Relaxed surfaces of Ta2Fe3Ga (P63/mmc)

Miller indices refer to the conventional cell with roughly a = 4.9 Å, c = 8.0 Å. A slab's termination, or an adsorbate's site, needn't be the most stable one. Unless it was free, the lattice is the bulk crystal's, which may come from another functional.

A (0001) slab (12 Fe, 4 Ga and 8 Ta atoms, net moment 1.1 μB), relaxed in RPBE with the first 12 atoms held:
24
Lattice="4.8903 0 0 -2.4451 4.2351 0 0 0 29.5742" pbc="T T F"
Ga 0 0 6.362
Ta 2.445 1.412 6.579
Ta 0 2.823 7.333
Fe 1.232 0.712 8.717
Fe 3.658 0.712 8.717
Fe 2.445 2.812 8.717
Ta 0 2.823 10.241
Ga 0 0 10.772
Ta 2.445 1.412 11.304
Fe 0 1.465 12.793
Fe -1.176 3.502 12.793
Fe 1.176 3.502 12.793
Ta 2.445 1.412 14.292
Ga 0 0 14.814
Ta 0 2.823 15.35
Fe 1.275 0.736 16.83
Fe 3.616 0.736 16.83
Fe 2.445 2.763 16.83
Ta 0 2.823 18.348
Ga 0 0 18.794
Ta 2.445 1.412 19.476
Fe 0 1.453 20.761
Fe -1.187 3.509 20.761
Fe 1.187 3.509 20.761

A (0001) slab with H added as an adsorbate (36 Fe, 12 Ga, 1 H and 24 Ta atoms, net moment 3.6 μB), relaxed in RPBE with the first 36 atoms held:
73
Lattice="0 8.4702 0 -7.3354 4.2351 0 0 0 29.5742" pbc="T T F"
Ga 0 0 6.362
Ga -2.445 4.235 6.362
Ga -4.89 8.47 6.362
Ta -2.445 1.412 6.579
Ta -4.89 5.647 6.579
Ta 0 5.647 6.579
Ta -4.89 2.823 7.333
Ta 0 2.823 7.333
Ta -2.445 7.058 7.333
Fe -1.232 0.712 8.717
Fe -2.445 2.812 8.717
Fe -6.103 4.947 8.717
Fe -3.678 4.947 8.717
Fe -1.213 4.947 8.717
Fe -4.89 7.047 8.717
Fe 0 7.047 8.717
Fe -6.123 9.182 8.717
Fe -3.658 9.182 8.717
Ta -4.89 2.823 10.241
Ta 0 2.823 10.241
Ta -2.445 7.058 10.241
Ga 0 0 10.772
Ga -2.445 4.235 10.772
Ga -4.89 8.47 10.772
Ta -2.445 1.412 11.304
Ta -4.89 5.647 11.304
Ta 0 5.647 11.304
Fe 0 1.465 12.793
Fe -6.066 3.502 12.793
Fe -3.714 3.502 12.793
Fe -1.176 3.502 12.793
Fe -2.445 5.7 12.793
Fe -6.159 7.738 12.793
Fe -3.621 7.738 12.793
Fe -1.269 7.738 12.793
Fe -4.89 9.936 12.793
Ta -2.446 1.412 14.293
Ta -4.89 5.647 14.293
Ta 0 5.646 14.293
Ga 0 0 14.812
Ga -2.445 4.235 14.813
Ga -4.89 8.47 14.813
Ta -4.892 2.824 15.349
Ta 0 2.822 15.349
Ta -2.444 7.059 15.349
Fe -1.27 0.733 16.829
Fe -2.445 2.762 16.827
Fe -6.065 4.968 16.829
Fe -3.721 4.972 16.827
Fe -1.169 4.972 16.827
Fe -4.89 6.997 16.827
Fe 0 7.003 16.829
Fe -6.166 9.207 16.827
Fe -3.614 9.207 16.827
Ta -4.891 2.824 18.344
Ta 0 2.823 18.344
Ta -2.445 7.059 18.344
Ga 0 0 18.806
Ga -2.445 4.235 18.783
Ga -4.89 8.47 18.783
Ta -2.435 1.406 19.473
Ta -4.901 5.641 19.473
Ta 0 5.659 19.473
Fe -3.7 3.498 20.743
Fe -1.18 3.517 20.743
Fe -2.456 5.69 20.743
Fe -3.636 7.733 20.743
Fe -6.155 7.752 20.743
Fe -4.879 9.925 20.743
Fe 0 1.451 20.814
Fe -6.079 3.509 20.814
Fe -1.257 7.745 20.814
H 0 0 21.898

A (0001) slab with CH3 added as an adsorbate (1 C, 36 Fe, 12 Ga, 3 H and 24 Ta atoms, net moment 3.6 μB), relaxed in RPBE with the first 36 atoms held:
76
Lattice="0 8.4702 0 -7.3354 4.2351 0 0 0 29.5742" pbc="T T F"
Ga 0 0 6.362
Ga -2.445 4.235 6.362
Ga -4.89 8.47 6.362
Ta -2.445 1.412 6.579
Ta -4.89 5.647 6.579
Ta 0 5.647 6.579
Ta -4.89 2.823 7.333
Ta 0 2.823 7.333
Ta -2.445 7.058 7.333
Fe -1.232 0.712 8.717
Fe -2.445 2.812 8.717
Fe -6.103 4.947 8.717
Fe -3.678 4.947 8.717
Fe -1.213 4.947 8.717
Fe -4.89 7.047 8.717
Fe 0 7.047 8.717
Fe -6.123 9.182 8.717
Fe -3.658 9.182 8.717
Ta -4.89 2.823 10.241
Ta 0 2.823 10.241
Ta -2.445 7.058 10.241
Ga 0 0 10.772
Ga -2.445 4.235 10.772
Ga -4.89 8.47 10.772
Ta -2.445 1.412 11.304
Ta -4.89 5.647 11.304
Ta 0 5.647 11.304
Fe 0 1.465 12.793
Fe -6.066 3.502 12.793
Fe -3.714 3.502 12.793
Fe -1.176 3.502 12.793
Fe -2.445 5.7 12.793
Fe -6.159 7.738 12.793
Fe -3.621 7.738 12.793
Fe -1.269 7.738 12.793
Fe -4.89 9.936 12.793
Ta -2.443 1.414 14.293
Ta -4.886 5.649 14.293
Ta -7.333 9.884 14.293
Ga -7.333 4.237 14.813
Ga -2.442 4.237 14.812
Ga -4.887 8.472 14.812
Ta -4.887 2.826 15.346
Ta -7.332 7.061 15.345
Ta -2.441 7.061 15.348
Fe -1.26 0.737 16.833
Fe -2.435 2.766 16.825
Fe -6.061 4.972 16.83
Fe -3.717 4.975 16.825
Fe -1.162 4.981 16.822
Fe -4.886 7.001 16.825
Fe -6.158 9.216 16.824
Fe -3.604 9.21 16.823
Fe -7.328 11.248 16.833
Ta -4.883 2.833 18.342
Ta -7.325 7.063 18.339
Ta -2.43 7.069 18.345
Ga -7.324 4.243 18.821
Ga -2.434 4.244 18.778
Ga -4.879 8.478 18.778
Ta -2.418 1.413 19.472
Ta -4.894 5.647 19.47
Ta -7.323 9.907 19.472
Fe -3.683 3.504 20.742
Fe -1.167 3.532 20.741
Fe -2.448 5.696 20.744
Fe -3.627 7.738 20.743
Fe -6.144 7.767 20.741
Fe -4.861 9.932 20.741
Fe -6.069 3.522 20.832
Fe -7.321 5.692 20.831
Fe -1.243 7.756 20.831
C -7.325 4.248 22.506
H -0.879 7.971 22.94
H -6.444 3.734 22.953
H -7.328 5.269 22.953

A (0001) slab with CH3 added as an adsorbate (1 C, 36 Fe, 12 Ga, 3 H and 24 Ta atoms, net moment 2.7 μB), relaxed in RPBE with the first 36 atoms held:
76
Lattice="0 8.4702 0 -7.3354 4.2351 0 0 0 29.5742" pbc="T T F"
Ga 0 0 6.362
Ga -2.445 4.235 6.362
Ga -4.89 8.47 6.362
Ta -2.445 1.412 6.579
Ta -4.89 5.647 6.579
Ta 0 5.647 6.579
Ta -4.89 2.823 7.333
Ta 0 2.823 7.333
Ta -2.445 7.058 7.333
Fe -1.232 0.712 8.717
Fe -2.445 2.812 8.717
Fe -6.103 4.947 8.717
Fe -3.678 4.947 8.717
Fe -1.213 4.947 8.717
Fe -4.89 7.047 8.717
Fe 0 7.047 8.717
Fe -6.123 9.182 8.717
Fe -3.658 9.182 8.717
Ta -4.89 2.823 10.241
Ta 0 2.823 10.241
Ta -2.445 7.058 10.241
Ga 0 0 10.772
Ga -2.445 4.235 10.772
Ga -4.89 8.47 10.772
Ta -2.445 1.412 11.304
Ta -4.89 5.647 11.304
Ta 0 5.647 11.304
Fe 0 1.465 12.793
Fe -6.066 3.502 12.793
Fe -3.714 3.502 12.793
Fe -1.176 3.502 12.793
Fe -2.445 5.7 12.793
Fe -6.159 7.738 12.793
Fe -3.621 7.738 12.793
Fe -1.269 7.738 12.793
Fe -4.89 9.936 12.793
Ta -2.44 1.412 14.29
Ta -4.895 5.647 14.29
Ta 0 5.64 14.29
Ga -2.448 4.235 14.813
Ga -4.887 8.47 14.813
Ga 0 8.464 14.814
Ta -2.445 7.055 15.343
Ta -4.89 11.291 15.343
Ta 0 2.82 15.375
Fe -2.445 2.756 16.822
Fe -6.059 4.968 16.825
Fe -3.718 4.964 16.838
Fe -1.168 4.966 16.824
Fe -4.89 6.991 16.822
Fe 0.001 6.995 16.837
Fe -6.167 9.201 16.824
Fe -3.617 9.199 16.838
Fe -1.275 9.203 16.825
Ta -2.443 7.052 18.333
Ta -4.891 11.287 18.333
Ta 0 2.818 18.385
Ga -7.335 4.244 18.797
Ga -2.433 4.221 18.794
Ga -4.901 8.456 18.795
Ta -2.435 1.411 19.48
Ta -4.899 5.646 19.478
Ta 0 5.628 19.48
Fe 0.001 1.42 20.803
Fe -3.716 3.508 20.753
Fe -1.21 3.512 20.795
Fe -2.455 5.688 20.751
Fe -6.123 7.747 20.795
Fe -3.618 7.742 20.753
Fe -1.258 7.723 20.754
Fe -4.878 9.923 20.752
Fe -6.076 11.957 20.752
C 0 2.833 22.425
H -0.893 3.361 22.848
H -6.444 7.599 22.847
H -7.333 6.053 22.89

A (0001) slab (36 Fe, 12 Ga and 24 Ta atoms, net moment 3.2 μB), relaxed in RPBE with the first 36 atoms held:
72
Lattice="0 8.4702 0 -7.3354 4.2351 0 0 0 29.5742" pbc="T T F"
Ga 0 0 6.362
Ga -2.445 4.235 6.362
Ga -4.89 8.47 6.362
Ta -2.445 1.412 6.579
Ta -4.89 5.647 6.579
Ta 0 5.647 6.579
Ta -4.89 2.823 7.333
Ta 0 2.823 7.333
Ta -2.445 7.058 7.333
Fe -1.232 0.712 8.717
Fe -2.445 2.812 8.717
Fe -6.103 4.947 8.717
Fe -3.678 4.947 8.717
Fe -1.213 4.947 8.717
Fe -4.89 7.047 8.717
Fe 0 7.047 8.717
Fe -6.123 9.182 8.717
Fe -3.658 9.182 8.717
Ta -4.89 2.823 10.241
Ta 0 2.823 10.241
Ta -2.445 7.058 10.241
Ga 0 0 10.772
Ga -2.445 4.235 10.772
Ga -4.89 8.47 10.772
Ta -2.445 1.412 11.304
Ta -4.89 5.647 11.304
Ta 0 5.647 11.304
Fe 0 1.465 12.793
Fe -6.066 3.502 12.793
Fe -3.714 3.502 12.793
Fe -1.176 3.502 12.793
Fe -2.445 5.7 12.793
Fe -6.159 7.738 12.793
Fe -3.621 7.738 12.793
Fe -1.269 7.738 12.793
Fe -4.89 9.936 12.793
Ta -2.444 1.412 14.292
Ta -4.89 5.647 14.292
Ta 0 5.647 14.292
Ga 0 0 14.814
Ga -2.445 4.235 14.814
Ga -4.89 8.471 14.814
Ta -4.889 2.824 15.35
Ta 0.001 2.824 15.35
Ta -2.445 7.059 15.35
Fe -1.274 0.737 16.829
Fe -2.444 2.764 16.83
Fe -6.059 4.972 16.828
Fe -3.719 4.972 16.83
Fe -1.17 4.972 16.829
Fe -4.89 6.999 16.83
Fe -6.164 9.207 16.83
Fe -3.615 9.207 16.829
Fe -7.335 11.234 16.829
Ta -4.888 2.824 18.351
Ta -7.334 7.06 18.351
Ta -2.445 7.059 18.351
Ga -7.334 4.236 18.791
Ga -2.444 4.236 18.794
Ga -4.889 8.471 18.794
Ta -2.444 1.412 19.477
Ta -4.89 5.648 19.477
Ta -7.334 9.883 19.476
Fe -6.077 3.511 20.759
Fe -3.702 3.51 20.761
Fe -1.184 3.509 20.761
Fe -7.334 5.688 20.759
Fe -2.443 5.69 20.761
Fe -6.147 7.744 20.761
Fe -3.629 7.745 20.761
Fe -1.255 7.746 20.759
Fe -4.889 9.926 20.761
